Relaxed surfaces of CeTmRu (Pnma)

Miller indices refer to the conventional cell with roughly a = 7.1 Å, b = 5.1 Å, c = 8.1 Å. A slab's termination, or an adsorbate's site, needn't be the most stable one. Unless it was free, the lattice is the bulk crystal's, which may come from another functional.

A (001) slab with H2O added as an adsorbate (16 Ce, 2 H, 1 O, 16 Ru and 16 Tm atoms), relaxed in r2SCAN with the first 24 atoms held:
51
Lattice="5.1077 7.1209 0 -5.1077 7.1209 0 0 0 30.2926" pbc="T T F"
Ce 1.277 3.494 6.678
Ce 1.277 10.615 6.678
Tm -1.277 6.268 7.024
Tm 3.831 6.268 7.024
Ru -1.277 1.874 7.616
Ru -1.277 8.994 7.616
Ru 1.277 5.15 8.134
Ru 1.277 12.271 8.134
Tm -3.831 7.957 8.702
Tm 1.277 7.957 8.702
Ce -1.277 3.382 9.253
Ce -1.277 10.503 9.253
Ce -1.277 6.947 10.559
Ce 3.831 6.947 10.559
Tm 1.277 4.576 11.089
Tm 1.277 11.697 11.089
Ru -3.831 8.837 11.511
Ru 1.277 8.837 11.511
Ru -1.277 5.512 12.258
Ru 3.831 5.512 12.258
Tm -1.277 2.668 12.683
Tm -1.277 9.789 12.683
Ce -3.831 7.422 13.23
Ce 1.277 7.422 13.23
Ce 1.278 3.858 14.567
Ce 1.277 10.983 14.562
Tm -1.277 6.234 15.11
Tm 3.831 6.223 15.113
Ru -1.276 1.946 15.529
Ru -1.278 9.075 15.536
Ru 1.271 5.276 16.284
Ru 1.283 12.395 16.284
Tm -3.829 8.136 16.71
Tm 1.276 8.137 16.7
Ce -1.28 3.383 17.223
Ce -1.272 10.507 17.237
Ce -1.275 6.947 18.539
Ce 3.829 6.946 18.551
Tm 1.274 4.391 19.091
Tm 1.282 11.533 19.098
Ru 1.262 8.722 19.638
Ru -3.828 8.709 19.675
Ru 3.821 5.432 20.182
Ru -1.267 5.464 20.192
Tm -1.268 2.709 20.816
Tm -1.282 9.824 20.767
Ce -3.82 7.049 21.126
Ce 1.27 7.071 21.095
H -1.111 4.434 22.646
O -0.95 3.507 22.993
H 0.004 3.492 23.17

A (001) slab with NH3 added as an adsorbate (16 Ce, 3 H, 1 N, 16 Ru and 16 Tm atoms), relaxed in r2SCAN with the first 24 atoms held:
52
Lattice="5.1077 7.1209 0 -5.1077 7.1209 0 0 0 30.2926" pbc="T T F"
Ce 1.277 3.494 6.678
Ce 1.277 10.615 6.678
Tm -1.277 6.268 7.024
Tm 3.831 6.268 7.024
Ru -1.277 1.874 7.616
Ru -1.277 8.994 7.616
Ru 1.277 5.15 8.134
Ru 1.277 12.271 8.134
Tm -3.831 7.957 8.702
Tm 1.277 7.957 8.702
Ce -1.277 3.382 9.253
Ce -1.277 10.503 9.253
Ce -1.277 6.947 10.559
Ce 3.831 6.947 10.559
Tm 1.277 4.576 11.089
Tm 1.277 11.697 11.089
Ru -3.831 8.837 11.511
Ru 1.277 8.837 11.511
Ru -1.277 5.512 12.258
Ru 3.831 5.512 12.258
Tm -1.277 2.668 12.683
Tm -1.277 9.789 12.683
Ce -3.831 7.422 13.23
Ce 1.277 7.422 13.23
Ce 1.277 3.861 14.565
Ce 1.278 10.982 14.565
Tm -1.277 6.226 15.113
Tm 3.831 6.23 15.108
Ru -1.276 1.952 15.533
Ru -1.276 9.07 15.53
Ru 1.282 5.275 16.284
Ru 1.273 12.396 16.284
Tm -3.83 8.137 16.703
Tm 1.277 8.137 16.703
Ce -1.277 3.383 17.235
Ce -1.276 10.506 17.227
Ce 3.832 6.943 18.533
Ce -1.276 6.948 18.551
Tm 1.278 4.404 19.094
Tm 1.277 11.527 19.096
Ru -3.84 8.717 19.649
Ru 1.289 8.718 19.648
Ru -1.275 5.441 20.19
Ru 3.831 5.461 20.189
Tm -1.276 2.706 20.766
Tm -1.278 9.831 20.822
Ce -3.846 7.063 21.103
Ce 1.296 7.063 21.101
H -1.237 11.337 23.08
N -1.325 10.323 23.204
H -2.206 10.154 23.679
H -0.571 10.016 23.81

A (001) slab with NH3 added as an adsorbate (16 Ce, 3 H, 1 N, 16 Ru and 16 Tm atoms), relaxed in r2SCAN with the first 24 atoms held:
52
Lattice="5.1077 7.1209 0 -5.1077 7.1209 0 0 0 30.2926" pbc="T T F"
Ce 1.277 3.494 6.678
Ce 1.277 10.615 6.678
Tm -1.277 6.268 7.024
Tm 3.831 6.268 7.024
Ru -1.277 1.874 7.616
Ru -1.277 8.994 7.616
Ru 1.277 5.15 8.134
Ru 1.277 12.271 8.134
Tm -3.831 7.957 8.702
Tm 1.277 7.957 8.702
Ce -1.277 3.382 9.253
Ce -1.277 10.503 9.253
Ce -1.277 6.947 10.559
Ce 3.831 6.947 10.559
Tm 1.277 4.576 11.089
Tm 1.277 11.697 11.089
Ru -3.831 8.837 11.511
Ru 1.277 8.837 11.511
Ru -1.277 5.512 12.258
Ru 3.831 5.512 12.258
Tm -1.277 2.668 12.683
Tm -1.277 9.789 12.683
Ce -3.831 7.422 13.23
Ce 1.277 7.422 13.23
Ce 1.277 3.861 14.559
Ce 1.277 10.982 14.571
Tm -1.278 6.225 15.111
Tm 3.832 6.225 15.112
Ru -1.28 1.95 15.531
Ru -1.273 9.071 15.532
Ru 1.277 5.277 16.277
Ru 1.277 12.393 16.294
Tm -3.83 8.141 16.691
Tm 1.277 8.13 16.703
Ce -1.28 3.379 17.236
Ce -1.273 10.499 17.237
Ce -1.282 6.932 18.543
Ce 3.837 6.933 18.543
Tm 1.278 4.401 19.073
Tm 1.278 11.534 19.12
Ru -3.83 8.701 19.633
Ru 1.278 8.715 19.644
Ru -1.262 5.43 20.187
Ru 3.818 5.43 20.186
Tm -1.265 2.694 20.747
Tm -1.287 9.814 20.749
Ce 1.278 7.059 21.102
Ce -3.83 7.106 21.154
H -2.987 5.141 23.189
H 0.474 12.245 23.198
N -3.816 5.712 23.359
H -3.814 6.018 24.326

A (001) slab (16 Ce, 16 Ru and 16 Tm atoms), relaxed in r2SCAN with the first 24 atoms held:
48
Lattice="5.1077 7.1209 0 -5.1077 7.1209 0 0 0 30.2926" pbc="T T F"
Ce 1.277 3.494 6.678
Ce 1.277 10.615 6.678
Tm -1.277 6.268 7.024
Tm 3.831 6.268 7.024
Ru -1.277 1.874 7.616
Ru -1.277 8.994 7.616
Ru 1.277 5.15 8.134
Ru 1.277 12.271 8.134
Tm -3.831 7.957 8.702
Tm 1.277 7.957 8.702
Ce -1.277 3.382 9.253
Ce -1.277 10.503 9.253
Ce -1.277 6.947 10.559
Ce 3.831 6.947 10.559
Tm 1.277 4.576 11.089
Tm 1.277 11.697 11.089
Ru -3.831 8.837 11.511
Ru 1.277 8.837 11.511
Ru -1.277 5.512 12.258
Ru 3.831 5.512 12.258
Tm -1.277 2.668 12.683
Tm -1.277 9.789 12.683
Ce -3.831 7.422 13.23
Ce 1.277 7.422 13.23
Ce 1.277 3.862 14.564
Ce 1.277 10.982 14.564
Tm -1.277 6.23 15.11
Tm 3.831 6.23 15.11
Ru -1.276 1.951 15.535
Ru -1.276 9.074 15.535
Ru 1.277 5.279 16.281
Ru 1.277 12.4 16.281
Tm -3.831 8.139 16.702
Tm 1.278 8.139 16.702
Ce -1.277 3.387 17.233
Ce -1.276 10.509 17.235
Ce -1.276 6.948 18.539
Ce 3.832 6.948 18.541
Tm 1.276 4.4 19.087
Tm 1.279 11.521 19.087
Ru -3.832 8.715 19.656
Ru 1.279 8.715 19.656
Ru -1.276 5.441 20.177
Ru 3.831 5.431 20.17
Tm -1.276 2.713 20.768
Tm -1.277 9.828 20.768
Ce -3.829 7.055 21.11
Ce 1.276 7.055 21.11
